Relaxed structures from a DFT study of interstitial H in amorphous In-Ga-Zn oxide (In:Ga:Zn = 2:1:3)

They can include metastable forms and reference structures, such as a clean host or a free molecule. Learned potentials proposed many of the starting structures, and made any amorphous part.

A periodic cell (Ga12HIn24O90Zn36, charge +1), relaxed in r2SCAN:
163
Lattice="12.6329 0 0 0 12.6329 0 0 0 12.6329" pbc="T T T"
O 7.998 6.167 0.055
In 6.486 11.976 0.133
Zn 8.52 9.242 0.177
Zn 11.122 7.09 0.41
In 1.841 8.466 0.4
Zn 11.452 9.899 0.414
O 3.451 2.103 0.509
Zn 4.061 5.548 0.473
Zn 1.47 1.783 0.581
Ga 0.711 5.064 0.564
Zn 10.896 0.575 0.747
H 6.234 6.666 0.719
O 5.344 7.075 0.727
O 1.637 10.79 0.663
O 8.46 11.128 0.665
O 12.114 2.034 0.913
O 2.241 6.136 0.887
O 5.674 10.222 1.108
O 12.514 8.403 1.205
O 6.31 1.065 1.325
Zn 3.604 10.868 1.291
O 5.123 4.229 1.617
O 11.235 11.463 1.589
O 9.24 4.131 1.773
In 7.965 2.347 1.9
O 7.971 8.523 1.968
O 9.444 0.899 2.094
O 3.015 8.991 2.066
Zn 0.585 11.657 2.143
In 8.45 6.486 2.202
O 10.549 6.453 2.243
Ga 9.297 11.639 2.214
Zn 3.784 2.774 2.305
O 0.275 4.455 2.276
O 1.45 0.794 2.413
Zn 4.632 8.025 2.383
Ga 6.812 9.805 2.561
Zn 0.331 2.415 2.845
Zn 2.196 5.69 2.885
Zn 11.873 7.758 2.96
Zn 5.761 0.142 3.144
O 7.351 11.478 3.123
O 3.99 11.671 3.052
In 11.004 4.572 3.344
O 4.139 6.477 3.349
Ga 5.279 5.019 3.351
O 7.072 5.623 3.41
O 3.119 4.119 3.535
Zn 1.685 8.975 3.539
O 4.646 1.664 3.623
O 1.038 7.112 3.64
O 5.567 9.098 3.762
O 0.856 10.666 3.772
O 7.869 2.336 3.961
O 11.4 2.447 4.049
O 9.857 11.638 3.977
In 2.845 0.646 4.091
O 10.984 8.847 4.149
In 9.727 1.262 4.272
O 1.554 2.329 4.642
In 4.083 10.406 4.727
In 11.642 10.73 4.742
O 9.603 4.762 4.883
O 5.555 4.275 5.032
In 7.688 4.199 5.078
O 12.155 5.181 5.142
Zn 3.807 7.068 5.152
O 2.812 8.774 5.233
In 7.947 11.498 5.23
Zn 5.685 2.05 5.392
Ga 2.711 3.711 5.361
Ga 0.81 6.387 5.354
O 8.01 9.453 5.42
O 6.068 12.543 5.352
Zn 9.711 8.633 5.525
Zn 6.392 8.569 5.552
O 2.542 5.684 5.756
O 3.164 12.026 5.79
O 12.242 12.461 5.877
In 0.06 1.864 5.954
O 9.174 0.341 6.056
O 3.9 2.466 6.094
O 5.303 7.225 6.354
O 5.133 9.939 6.541
O 10.817 10.122 6.639
O 7.174 2.595 6.684
In 10.669 5.081 6.678
Zn 5.528 5.328 6.713
O 0.535 7.604 6.674
O 10.066 7.176 6.824
Zn 1.424 11.937 6.817
O 11.574 3.12 7.041
O 7.484 5.479 6.993
Ga 2.013 8.68 6.952
In 5.098 11.926 7.169
O 1.879 3.818 7.312
Zn 11.531 8.45 7.422
Zn 10.902 11.977 7.366
O 1.346 10.211 7.544
Zn 8.152 0.984 7.576
O 1.412 1.079 7.585
Zn 8.402 7.079 7.803
Zn 2.724 5.556 7.884
In 3.216 2.201 7.98
O 3.061 7.731 8.161
In 5.081 8.411 8.193
O 6.984 12.074 8.185
O 9.541 4.056 8.332
O 4.544 4.629 8.265
In 7.475 3.84 8.368
Zn 0.301 3.86 8.39
Zn 10.538 2.354 8.508
O 4.585 0.641 8.649
O 9.876 0.582 8.591
O 7.162 8.363 8.604
O 11.863 5.46 8.787
O 12.218 11.964 9.009
O 11.948 8.533 9.315
Zn 0.442 10.185 9.286
Zn 0.696 0.947 9.434
O 7.587 2.001 9.434
O 5.034 10.196 9.402
In 7.311 10.353 9.575
Ga 6.241 0.678 9.655
O 12.173 2.549 9.688
Zn 10.165 5.211 9.791
O 2.111 5.669 9.79
O 9.275 6.93 9.753
O 9.374 10.343 9.827
O 2.568 2.324 9.917
Ga 5.073 5.191 9.937
O 6.914 4.994 10.061
In 0.214 6.716 10.111
O 5.043 7.046 10.062
Zn 10.213 8.662 10.23
Zn 3.084 7.495 10.29
O 2.077 10.951 10.263
In 10.504 12.015 10.279
In 7.363 7.014 10.599
Ga 3.784 10.467 10.72
Zn 2.431 4.027 10.783
O 7.051 12.072 10.823
O 5.349 1.612 11.018
Zn 8.668 2.073 11.014
O 1.395 8.069 11.074
In 3.413 0.938 11.245
O 9.913 3.934 11.297
O 7.168 8.932 11.41
O 1.277 0.658 11.547
O 4.327 4.473 11.484
O 11.94 10.939 11.493
O 10.234 1.067 11.573
In 11.738 2.864 11.667
Ga 1.035 11.479 11.703
O 3.703 8.932 11.773
O 12.114 5.819 12.018
O 4.218 11.757 12.046
O 1.123 3.609 12.157
O 10.214 8.564 12.229
Zn 5.503 8.8 12.325
O 7.616 3.011 12.494
In 5.473 2.857 12.605
Ga 8.762 4.505 12.631

A periodic cell (Ga12HIn24O90Zn36, charge +1), relaxed in HSE06:
163
Lattice="12.6329 0 0 0 12.6329 0 0 0 12.6329" pbc="T T T"
Ga 8.783 4.503 0.028
O 8.013 6.16 0.074
In 6.476 11.995 0.129
Zn 8.515 9.267 0.159
Zn 11.134 7.108 0.415
In 1.831 8.47 0.397
Zn 11.46 9.907 0.41
O 3.46 2.133 0.515
Zn 4.064 5.549 0.479
Zn 1.474 1.78 0.561
Ga 0.699 5.053 0.571
Zn 10.882 0.564 0.721
H 6.232 6.683 0.723
O 5.344 7.082 0.743
O 1.63 10.792 0.658
O 8.431 11.14 0.681
O 12.122 2.003 0.873
O 2.234 6.109 0.901
O 5.663 10.244 1.088
O 12.518 8.412 1.215
O 6.316 1.07 1.325
Zn 3.598 10.861 1.281
O 5.129 4.235 1.638
O 11.217 11.463 1.589
O 9.281 4.083 1.774
In 7.98 2.336 1.895
O 7.954 8.556 1.953
O 9.446 0.895 2.089
O 2.999 8.977 2.055
Zn 0.574 11.655 2.141
O 10.534 6.453 2.241
In 8.459 6.551 2.182
Ga 9.303 11.641 2.211
Zn 3.785 2.809 2.335
O 0.215 4.427 2.257
O 1.443 0.8 2.404
Zn 4.614 8.027 2.401
Ga 6.794 9.835 2.539
Zn 0.313 2.405 2.845
Zn 2.205 5.706 2.89
Zn 11.864 7.751 2.972
Zn 5.745 0.153 3.143
O 7.337 11.489 3.13
O 3.979 11.657 3.054
In 10.978 4.559 3.334
Ga 5.371 5.066 3.329
O 7.141 5.649 3.401
O 4.165 6.459 3.363
O 3.017 4.102 3.545
Zn 1.685 8.98 3.545
O 4.614 1.655 3.635
O 1.035 7.115 3.651
O 5.563 9.121 3.749
O 0.822 10.657 3.768
O 7.878 2.331 3.944
O 9.852 11.64 3.972
In 2.827 0.626 4.065
O 11.395 2.423 4.058
O 10.955 8.851 4.138
In 9.721 1.255 4.262
O 1.555 2.271 4.683
In 4.088 10.419 4.738
In 11.621 10.719 4.739
O 9.612 4.703 4.895
O 5.591 4.287 4.991
In 7.704 4.169 5.086
O 12.131 5.207 5.132
Zn 3.803 7.058 5.165
O 2.826 8.783 5.228
In 7.938 11.502 5.214
Zn 5.671 2.051 5.4
Ga 2.688 3.696 5.368
Ga 0.808 6.381 5.358
O 8.006 9.473 5.449
O 6.064 12.542 5.367
Zn 6.381 8.595 5.541
Zn 9.706 8.641 5.541
O 2.532 5.684 5.769
O 3.16 12.036 5.77
O 12.234 12.446 5.878
O 9.148 0.341 6.029
In 0.043 1.839 5.959
O 3.925 2.529 6.13
O 5.312 7.235 6.351
O 5.121 9.953 6.546
O 10.835 10.098 6.637
O 7.181 2.605 6.682
In 10.667 5.067 6.667
Zn 5.548 5.33 6.693
O 0.553 7.605 6.67
O 10.066 7.158 6.824
Zn 1.428 11.927 6.794
Ga 2.026 8.68 6.948
O 11.587 3.118 7.035
O 7.496 5.463 6.991
In 5.119 11.927 7.176
O 1.874 3.804 7.311
Zn 11.542 8.416 7.428
Zn 10.915 11.951 7.37
O 1.357 10.207 7.534
Zn 8.154 0.97 7.571
O 1.405 1.059 7.599
Zn 8.403 7.064 7.811
Zn 2.737 5.533 7.887
In 3.194 2.174 7.971
O 3.08 7.755 8.163
In 5.092 8.412 8.194
O 6.985 12.071 8.201
O 9.551 4.053 8.329
O 4.563 4.675 8.261
In 7.491 3.836 8.364
Zn 0.295 3.856 8.39
Zn 10.554 2.349 8.504
O 4.597 0.642 8.637
O 9.887 0.576 8.569
O 7.162 8.368 8.603
O 11.873 5.457 8.81
O 12.204 11.943 9.017
O 11.953 8.517 9.327
Zn 0.448 10.174 9.268
Zn 0.688 0.923 9.44
O 7.585 2.003 9.432
O 5.037 10.184 9.408
In 7.304 10.349 9.581
Ga 6.242 0.678 9.658
O 12.178 2.533 9.695
Zn 10.166 5.21 9.791
O 2.116 5.671 9.785
O 9.268 6.93 9.76
O 9.36 10.351 9.848
O 2.621 2.34 9.917
Ga 5.086 5.206 9.934
O 6.924 5.006 10.039
In 0.224 6.704 10.126
O 5.059 7.054 10.075
Zn 10.214 8.668 10.235
Zn 3.088 7.501 10.279
O 2.064 10.915 10.265
In 10.495 12.017 10.269
In 7.365 7.014 10.593
Ga 3.78 10.474 10.713
Zn 2.445 4.033 10.79
O 7.021 12.054 10.825
O 5.373 1.605 11.044
Zn 8.652 2.097 11.024
O 1.402 8.04 11.094
In 3.434 0.966 11.257
O 9.921 3.937 11.314
O 7.164 8.915 11.406
O 1.315 0.65 11.522
O 4.352 4.485 11.487
O 11.932 10.99 11.516
O 10.213 1.062 11.55
In 11.733 2.856 11.66
Ga 1.042 11.479 11.695
O 3.696 8.946 11.771
O 12.121 5.836 12.027
O 4.2 11.771 12.027
O 1.109 3.615 12.143
O 10.213 8.578 12.236
Zn 5.495 8.796 12.32
O 7.61 3.03 12.513
In 5.474 2.868 12.615

A periodic cell (Ga12HIn24O90Zn36, charge -1), relaxed in r2SCAN:
163
Lattice="12.6329 0 0 0 12.6329 0 0 0 12.6329" pbc="T T T"
Ga 8.898 4.475 0.121
In 6.459 12.045 0.054
Zn 4.07 5.613 0.349
Zn 10.972 7.069 0.369
In 1.828 8.419 0.4
Zn 11.45 9.877 0.427
Zn 1.474 1.732 0.544
O 3.442 2.131 0.472
Ga 0.631 5.043 0.523
O 8.527 11.431 0.515
O 1.621 10.758 0.653
Zn 10.737 0.51 0.833
O 2.183 6.079 0.829
O 12.098 1.871 0.869
O 5.637 10.39 1.042
O 12.47 8.349 1.185
Zn 3.603 10.842 1.246
O 6.238 1.104 1.261
O 5.104 4.289 1.577
O 6.314 7.925 1.632
O 11.205 11.4 1.632
O 9.467 3.786 1.738
In 7.962 2.197 1.837
In 8.233 7.024 1.98
O 2.976 8.956 2.079
O 8.55 9.163 2.056
Zn 0.536 11.647 2.12
O 0.102 4.403 2.182
O 10.347 6.478 2.211
O 9.41 0.785 2.33
Zn 3.801 2.831 2.293
Ga 9.214 11.438 2.28
O 1.429 0.778 2.368
Ga 6.763 9.725 2.426
Zn 4.599 8.064 2.472
Zn 0.293 2.4 2.762
Zn 2.226 5.707 2.808
Zn 11.773 7.703 2.904
O 3.916 11.643 3.03
Zn 5.712 0.083 3.095
O 7.279 11.464 3.05
In 10.877 4.567 3.242
Ga 5.523 5.191 3.178
O 7.317 5.681 3.301
O 4.152 6.425 3.301
O 2.846 4.034 3.427
Zn 1.609 8.945 3.521
O 4.605 1.631 3.573
O 1.017 7.068 3.559
O 5.56 9.225 3.841
O 0.84 10.66 3.757
O 7.589 2.398 3.87
In 2.809 0.607 4.02
O 11.49 2.336 4.049
O 9.773 11.191 4.012
In 9.566 1.68 4.363
O 11.258 8.6 4.43
O 1.579 2.213 4.711
In 4.021 10.392 4.729
In 11.636 10.652 4.758
O 9.637 4.063 4.949
O 5.541 4.415 4.869
In 7.635 4.274 5.026
O 11.956 5.276 5.028
Zn 3.765 6.993 5.117
In 7.956 11.466 5.124
O 2.77 8.718 5.199
Zn 5.716 2.03 5.268
Ga 2.684 3.689 5.277
Ga 0.721 6.369 5.261
O 6.064 12.517 5.314
Zn 9.684 8.651 5.482
Zn 6.334 8.616 5.576
O 7.989 9.435 5.615
O 2.454 5.635 5.664
O 3.164 12.038 5.774
O 9.136 0.403 5.9
In 0.002 1.759 5.9
O 12.258 12.349 5.924
O 3.988 2.611 6.07
O 5.258 7.207 6.319
O 7.148 2.588 6.635
O 5.034 9.919 6.583
In 10.632 4.972 6.659
Zn 5.476 5.299 6.652
O 0.531 7.488 6.686
O 10.809 10.05 6.688
O 10.01 7.059 6.759
Zn 1.452 11.896 6.809
O 7.464 5.462 6.926
Ga 1.984 8.609 6.92
O 11.603 3.064 7.036
In 5.103 11.926 7.125
O 1.86 3.822 7.322
Zn 11.505 8.325 7.357
Zn 10.958 11.866 7.415
Zn 8.153 0.939 7.492
O 1.339 10.155 7.507
O 1.426 1.039 7.579
Zn 8.375 7.076 7.784
In 3.213 2.213 7.909
Zn 2.683 5.55 7.865
O 3.021 7.657 8.126
O 6.985 12.057 8.134
O 4.534 4.619 8.22
In 5.04 8.369 8.188
In 7.452 3.822 8.316
O 9.527 4.001 8.326
Zn 0.295 3.798 8.406
O 9.871 0.503 8.522
Zn 10.526 2.286 8.48
O 4.601 0.669 8.594
O 7.135 8.328 8.602
O 11.852 5.401 8.794
O 12.214 11.908 9.046
O 11.94 8.481 9.268
Zn 0.452 10.122 9.258
Zn 0.719 0.898 9.418
O 7.609 1.991 9.392
O 5.011 10.152 9.4
In 7.261 10.305 9.546
Ga 6.253 0.676 9.597
O 12.142 2.463 9.674
O 9.269 6.9 9.71
Zn 10.155 5.17 9.796
O 2.091 5.641 9.799
O 2.57 2.311 9.864
Ga 5.057 5.177 9.898
O 9.327 10.32 9.879
O 6.902 5 10.011
O 5.002 7.026 9.983
In 0.207 6.687 10.101
Zn 10.211 8.634 10.18
Zn 3.1 7.449 10.331
O 2.062 10.838 10.26
In 10.47 11.997 10.303
In 7.4 6.981 10.666
Ga 3.793 10.412 10.749
O 7.006 12.035 10.741
Zn 2.391 3.989 10.775
O 5.402 1.593 11.009
Zn 8.64 2.15 11.003
O 1.411 8.044 11.059
In 3.437 0.965 11.197
O 9.926 3.888 11.298
O 4.295 4.388 11.399
O 7.142 8.906 11.44
O 1.301 0.62 11.489
O 11.919 10.953 11.524
O 10.153 1.044 11.589
In 11.701 2.735 11.662
Ga 1.037 11.444 11.68
O 3.749 8.917 11.85
O 12.054 5.852 11.991
O 4.163 11.788 11.977
O 1.048 3.573 12.125
O 10.191 8.605 12.168
O 7.618 3.078 12.511
Zn 5.535 8.601 12.54
In 5.47 2.89 12.575
O 8.297 6.184 12.618
H 5.024 6.81 12.605
Zn 8.574 9.565 12.627

A periodic cell (Ga12HIn24O90Zn36, charge -1), relaxed in HSE06:
163
Lattice="12.6329 0 0 0 12.6329 0 0 0 12.6329" pbc="T T T"
In 5.476 2.886 0.003
In 6.466 12.104 0.049
Ga 8.892 4.495 0.122
Zn 4.031 5.574 0.406
H 4.611 7.036 0.373
Zn 10.986 7.08 0.352
In 1.856 8.383 0.411
Zn 11.494 9.847 0.371
Zn 1.474 1.714 0.535
O 3.439 2.143 0.514
O 8.498 11.417 0.451
Ga 0.566 5.009 0.552
O 1.611 10.768 0.647
Zn 10.718 0.342 0.658
O 12.073 1.741 0.779
O 2.102 6.022 0.885
O 5.634 10.458 1.031
O 12.5 8.336 1.159
Zn 3.593 10.848 1.227
O 6.278 1.132 1.301
O 5.088 4.274 1.615
O 6.388 7.999 1.561
O 11.178 11.304 1.625
O 9.482 3.818 1.723
In 8.046 2.214 1.853
In 8.257 7.065 1.975
O 9.42 0.707 2.12
O 12.584 4.312 2.149
O 2.995 8.94 2.061
O 8.575 9.273 2.07
Zn 0.516 11.622 2.116
O 10.348 6.53 2.182
Ga 9.21 11.316 2.21
O 1.356 0.794 2.392
Zn 3.774 2.866 2.363
Zn 4.631 7.997 2.378
Ga 6.747 9.761 2.407
Zn 0.032 2.307 2.642
Zn 2.271 5.729 2.845
Zn 11.809 7.717 2.891
O 3.898 11.658 3.022
Zn 5.699 0.116 3.078
O 7.272 11.477 3.074
Ga 5.597 5.191 3.189
O 7.354 5.688 3.227
In 10.818 4.629 3.262
O 4.211 6.411 3.331
O 2.785 4.04 3.504
Zn 1.659 8.959 3.533
O 4.577 1.631 3.623
O 1.033 7.083 3.589
O 5.546 9.213 3.794
O 0.812 10.645 3.758
O 7.875 2.262 3.904
In 2.77 0.591 4.007
O 9.812 11.464 3.982
O 11.385 2.259 4.087
In 9.695 1.101 4.203
O 11.142 8.676 4.316
In 4.07 10.421 4.72
In 11.614 10.648 4.746
O 1.635 2.147 4.843
O 5.663 4.341 4.835
O 9.628 4.557 4.936
In 7.719 4.083 5.047
O 12.084 5.209 5.068
Zn 3.796 7.021 5.125
In 7.869 11.422 5.146
O 2.815 8.748 5.2
Ga 2.656 3.683 5.35
Ga 0.784 6.361 5.292
Zn 5.647 1.983 5.356
O 6.009 12.491 5.358
Zn 6.333 8.59 5.526
Zn 9.692 8.597 5.53
O 7.995 9.408 5.505
O 2.509 5.665 5.727
O 3.155 12.026 5.765
In 12.597 1.789 5.88
O 12.215 12.381 5.89
O 9.097 0.251 5.986
O 4.024 2.706 6.171
O 5.295 7.188 6.323
O 7.159 2.573 6.648
Zn 5.526 5.262 6.611
O 5.07 9.908 6.559
In 10.689 5.033 6.665
O 0.56 7.542 6.658
O 10.811 10.046 6.657
O 10.051 7.1 6.825
Zn 1.423 11.912 6.767
Ga 2.026 8.634 6.918
O 11.598 3.086 7.031
O 7.475 5.424 6.957
In 5.074 11.877 7.186
O 1.863 3.818 7.325
Zn 10.87 11.896 7.348
Zn 11.548 8.355 7.382
Zn 8.123 0.934 7.506
O 1.346 10.171 7.478
O 1.409 1.015 7.629
Zn 8.369 7.021 7.796
In 3.167 2.173 7.926
Zn 2.734 5.533 7.887
O 3.058 7.707 8.148
O 4.574 4.7 8.238
In 5.074 8.352 8.181
O 6.96 12.051 8.151
In 7.477 3.827 8.334
O 9.543 4.021 8.328
Zn 0.293 3.795 8.402
O 9.854 0.542 8.52
Zn 10.533 2.312 8.477
O 4.583 0.65 8.622
O 7.145 8.349 8.566
O 11.879 5.415 8.811
O 12.154 11.877 9.002
Zn 0.45 10.138 9.213
O 11.966 8.48 9.296
O 4.986 10.167 9.349
Zn 0.66 0.843 9.423
O 7.568 2 9.4
In 7.247 10.302 9.529
Ga 6.233 0.673 9.616
O 12.153 2.456 9.675
O 9.262 6.895 9.712
Zn 10.175 5.173 9.8
O 2.116 5.654 9.806
O 2.67 2.386 9.893
Ga 5.084 5.191 9.923
O 9.31 10.317 9.859
O 6.923 4.995 10.032
In 0.236 6.682 10.122
O 5.055 7.038 10.059
Zn 10.204 8.629 10.149
In 10.439 11.996 10.244
Zn 3.131 7.475 10.331
O 2.024 10.816 10.251
In 7.417 6.968 10.676
Ga 3.775 10.45 10.704
O 6.955 12.004 10.735
Zn 2.4 4.023 10.825
Zn 8.605 2.179 11.011
O 5.441 1.567 11.089
O 1.436 8.01 11.096
In 3.454 1.009 11.212
O 9.924 3.889 11.309
O 1.337 0.625 11.443
O 7.147 8.899 11.396
O 10.121 1.039 11.504
O 4.335 4.43 11.453
In 11.676 2.715 11.646
O 11.893 11.082 11.564
Ga 1.044 11.458 11.676
O 3.761 8.967 11.809
O 4.125 11.808 11.944
O 12.046 5.846 11.978
O 1.013 3.558 12.137
O 10.198 8.61 12.14
O 7.616 3.094 12.54
Zn 5.545 8.713 12.497
O 8.292 6.202 12.614
Zn 8.577 9.572 12.562

A periodic cell (Ga12HIn24O90Zn36, charge +1), relaxed in r2SCAN:
163
Lattice="12.6329 0 0 0 12.6329 0 0 0 12.6329" pbc="T T T"
Ga 8.851 4.435 0.003
Zn 8.527 9.383 0.087
In 6.443 12.011 0.1
Zn 11.079 7.087 0.367
In 1.861 8.436 0.404
Zn 11.479 9.889 0.391
O 3.454 2.107 0.481
Zn 4.261 5.704 0.468
Zn 1.478 1.78 0.572
Ga 0.728 5.084 0.559
O 8.457 11.241 0.604
Zn 10.895 0.555 0.729
O 1.643 10.8 0.655
O 5.466 7.116 0.85
O 12.114 2.016 0.9
O 2.284 6.123 0.87
O 5.66 10.272 1.082
O 12.512 8.386 1.181
O 6.274 1.085 1.32
Zn 3.608 10.839 1.273
O 5.204 4.186 1.649
O 11.229 11.446 1.572
O 9.183 4.111 1.812
In 7.939 2.317 1.905
In 8.339 6.655 1.94
O 8.062 8.7 1.947
O 9.456 0.902 2.084
O 2.999 8.996 2.086
Zn 0.578 11.658 2.12
O 10.454 6.479 2.197
Ga 9.282 11.638 2.192
Zn 3.811 2.72 2.267
O 0.234 4.477 2.263
Zn 4.632 7.991 2.337
O 1.423 0.813 2.408
Ga 6.763 9.843 2.538
Zn 0.293 2.454 2.808
Zn 2.218 5.726 2.857
Zn 11.826 7.743 2.914
O 3.972 11.674 3.033
Zn 5.734 0.138 3.123
O 7.339 11.509 3.11
In 10.918 4.612 3.312
Ga 5.089 4.928 3.369
O 7.014 5.87 3.356
O 4.117 6.495 3.403
O 3.189 4.121 3.515
Zn 1.647 8.975 3.523
O 4.617 1.648 3.645
O 1.011 7.112 3.607
O 5.561 9.103 3.757
O 0.864 10.692 3.764
O 7.871 2.262 3.974
O 11.393 2.474 4.043
H 6.895 6.533 4.049
O 9.856 11.619 3.955
In 2.8 0.627 4.063
In 9.77 1.226 4.245
O 11.038 8.817 4.186
O 1.565 2.364 4.631
In 4.044 10.403 4.699
In 11.649 10.727 4.732
O 9.543 4.763 4.894
O 5.671 4.311 4.997
O 12.093 5.22 5.103
In 7.734 4 5.221
Zn 3.786 7.094 5.189
O 2.776 8.779 5.225
In 7.939 11.52 5.211
Ga 0.773 6.401 5.318
Zn 5.65 1.958 5.418
Ga 2.691 3.734 5.365
O 8.011 9.476 5.419
O 6.041 12.528 5.371
Zn 9.707 8.645 5.512
Zn 6.366 8.658 5.593
O 2.506 5.683 5.721
O 3.147 12.036 5.773
In 0.06 1.887 5.934
O 12.239 12.483 5.853
O 9.179 0.346 6.041
O 3.942 2.576 6.119
O 5.331 7.22 6.331
O 5.074 9.924 6.531
O 10.82 10.132 6.627
O 7.139 2.547 6.741
In 10.657 5.098 6.673
Zn 5.535 5.319 6.715
O 0.521 7.594 6.667
O 10.043 7.183 6.816
Zn 1.415 11.942 6.812
Ga 1.992 8.678 6.946
O 11.572 3.139 7.024
O 7.48 5.436 7.025
In 5.073 11.889 7.196
O 1.87 3.839 7.312
Zn 10.91 11.979 7.349
Zn 11.52 8.451 7.409
O 1.342 10.214 7.538
Zn 8.168 0.945 7.591
O 1.426 1.094 7.565
Zn 8.387 7.067 7.813
Zn 2.709 5.572 7.889
In 3.22 2.232 7.98
O 3.052 7.711 8.133
In 5.072 8.389 8.203
O 6.977 12.061 8.17
O 9.538 4.047 8.333
O 4.538 4.651 8.267
In 7.475 3.827 8.43
Zn 0.296 3.871 8.388
Zn 10.547 2.354 8.494
O 9.892 0.578 8.581
O 4.581 0.655 8.638
O 7.152 8.376 8.567
O 11.861 5.467 8.786
O 12.229 11.954 8.982
O 11.946 8.531 9.3
Zn 0.454 10.175 9.293
Zn 0.701 0.93 9.407
O 7.606 1.978 9.442
O 5.015 10.214 9.355
Ga 6.237 0.677 9.642
In 7.299 10.338 9.563
O 12.191 2.533 9.656
O 9.266 6.921 9.724
Zn 10.17 5.205 9.798
O 2.118 5.681 9.806
O 9.366 10.337 9.823
O 2.592 2.366 9.918
Ga 5.064 5.212 9.941
O 6.899 4.995 10.092
In 0.219 6.725 10.111
O 5.038 7.062 10.057
Zn 10.207 8.65 10.205
O 2.094 10.96 10.245
Zn 3.087 7.503 10.31
In 10.521 11.991 10.261
In 7.388 6.999 10.66
Ga 3.801 10.463 10.715
Zn 2.456 4.054 10.825
O 7.035 12.066 10.797
O 5.361 1.626 11.008
Zn 8.69 2.025 11.018
O 1.393 8.096 11.065
In 3.417 0.951 11.216
O 9.966 3.881 11.276
O 7.154 8.945 11.387
O 1.275 0.668 11.521
O 4.344 4.514 11.513
O 11.966 10.93 11.469
O 10.264 1.037 11.552
In 11.784 2.823 11.64
Ga 1.058 11.482 11.69
O 3.719 8.943 11.773
O 12.126 5.835 12.008
O 4.213 11.78 12.015
O 1.125 3.611 12.163
O 10.201 8.595 12.205
Zn 5.517 8.688 12.394
O 7.646 2.99 12.481
O 8.268 6.156 12.54
In 5.487 2.897 12.574

A periodic cell (Ga12HIn24O90Zn36, charge +1), relaxed in HSE06:
163
Lattice="12.6329 0 0 0 12.6329 0 0 0 12.6329" pbc="T T T"
Zn 8.529 9.495 0.011
Ga 8.898 4.434 0.077
In 6.399 12.068 0.083
Zn 11.079 7.105 0.37
In 1.845 8.432 0.399
Zn 11.494 9.887 0.367
O 3.468 2.137 0.508
Zn 4.257 5.726 0.473
Zn 1.492 1.778 0.557
Ga 0.71 5.077 0.58
O 1.624 10.809 0.643
O 8.419 11.319 0.595
Zn 10.889 0.526 0.685
O 5.454 7.155 0.847
O 12.13 1.972 0.85
O 2.27 6.108 0.886
O 5.637 10.323 1.051
O 12.506 8.387 1.186
O 6.279 1.114 1.331
Zn 3.583 10.834 1.26
O 11.206 11.426 1.559
O 5.202 4.224 1.653
O 9.308 3.976 1.818
In 7.988 2.269 1.918
In 8.325 6.838 1.886
O 8.08 8.849 1.908
O 9.499 0.875 2.086
O 2.979 8.985 2.056
Zn 0.554 11.647 2.116
O 0.154 4.449 2.248
O 10.396 6.494 2.184
Ga 9.291 11.622 2.175
Zn 3.848 2.77 2.306
O 1.386 0.82 2.408
Zn 4.635 8.018 2.355
Ga 6.731 9.917 2.509
Zn 0.219 2.44 2.772
Zn 2.268 5.757 2.871
Zn 11.809 7.728 2.919
O 3.947 11.675 3.023
Zn 5.698 0.157 3.087
O 7.309 11.558 3.121
O 6.986 6.047 3.231
In 10.857 4.607 3.3
Ga 5.187 5.019 3.353
O 4.125 6.52 3.415
O 3.214 4.153 3.542
Zn 1.658 8.972 3.524
O 1.003 7.105 3.606
O 4.585 1.632 3.68
O 5.544 9.174 3.73
O 0.818 10.669 3.752
O 9.845 11.574 3.942
In 2.76 0.614 4.025
O 7.925 2.165 3.979
O 11.384 2.45 4.073
H 7.374 6.062 4.11
In 9.818 1.14 4.242
O 11.017 8.789 4.201
O 1.596 2.352 4.669
In 4.053 10.449 4.722
In 11.631 10.692 4.735
O 5.81 4.365 4.935
O 9.452 4.775 4.879
O 12.009 5.272 5.078
Zn 3.77 7.094 5.209
O 2.789 8.802 5.214
In 7.897 11.507 5.199
In 7.775 3.79 5.312
Ga 0.743 6.392 5.308
Ga 2.709 3.743 5.362
O 7.984 9.477 5.425
O 5.994 12.473 5.441
Zn 5.585 1.843 5.478
Zn 6.341 8.627 5.521
Zn 9.681 8.65 5.532
O 2.471 5.685 5.718
O 3.106 12.059 5.74
O 12.214 12.495 5.829
In 0.065 1.893 5.928
O 9.154 0.297 6.024
O 4.01 2.699 6.182
O 5.331 7.209 6.333
O 5.058 9.907 6.525
In 10.603 5.094 6.647
O 0.527 7.594 6.65
O 10.828 10.109 6.628
Zn 5.579 5.303 6.682
O 7.113 2.479 6.809
O 10.02 7.167 6.83
Zn 1.4 11.94 6.777
Ga 1.993 8.681 6.928
O 11.574 3.158 7.001
O 7.5 5.378 7.071
O 1.87 3.834 7.32
In 5.091 11.812 7.293
Zn 10.91 11.966 7.33
Zn 11.524 8.413 7.408
O 1.329 10.212 7.51
Zn 8.178 0.893 7.607
O 1.422 1.085 7.574
Zn 8.367 7.041 7.84
Zn 2.726 5.562 7.893
In 3.2 2.216 7.97
O 3.057 7.735 8.124
In 5.082 8.374 8.187
O 6.994 12.036 8.202
O 9.542 4.031 8.335
O 4.56 4.714 8.261
Zn 0.285 3.888 8.376
Zn 10.575 2.353 8.486
In 7.482 3.808 8.478
O 9.906 0.581 8.56
O 4.607 0.664 8.637
O 7.147 8.392 8.554
O 11.861 5.471 8.818
O 12.21 11.94 8.972
O 11.945 8.516 9.306
Zn 0.447 10.169 9.262
O 4.986 10.232 9.307
Zn 0.689 0.905 9.404
O 7.611 1.972 9.482
In 7.298 10.315 9.562
Ga 6.245 0.674 9.663
O 12.207 2.527 9.655
O 9.248 6.914 9.745
Zn 10.17 5.2 9.802
O 2.122 5.697 9.804
O 2.678 2.403 9.924
Ga 5.065 5.243 9.937
O 9.352 10.345 9.875
O 6.894 4.999 10.11
In 0.226 6.716 10.13
O 5.051 7.086 10.061
Zn 10.207 8.647 10.205
O 2.066 10.934 10.228
In 10.515 11.999 10.243
Zn 3.083 7.528 10.287
In 7.396 6.978 10.698
Ga 3.785 10.486 10.683
Zn 2.465 4.077 10.836
O 6.978 12.014 10.794
O 5.414 1.592 11.087
Zn 8.69 2.071 11.059
O 1.389 8.079 11.083
In 3.444 1 11.238
O 9.976 3.889 11.308
O 7.147 8.924 11.376
O 1.316 0.672 11.486
O 10.258 1.039 11.521
O 4.364 4.536 11.515
O 11.959 10.988 11.482
In 11.788 2.821 11.629
O 3.708 8.971 11.74
Ga 1.066 11.492 11.672
O 12.13 5.853 12.023
O 4.176 11.801 11.982
O 1.112 3.624 12.158
O 10.185 8.61 12.208
Zn 5.496 8.716 12.377
O 7.655 3.02 12.534
In 5.502 2.941 12.588
O 8.277 6.137 12.572
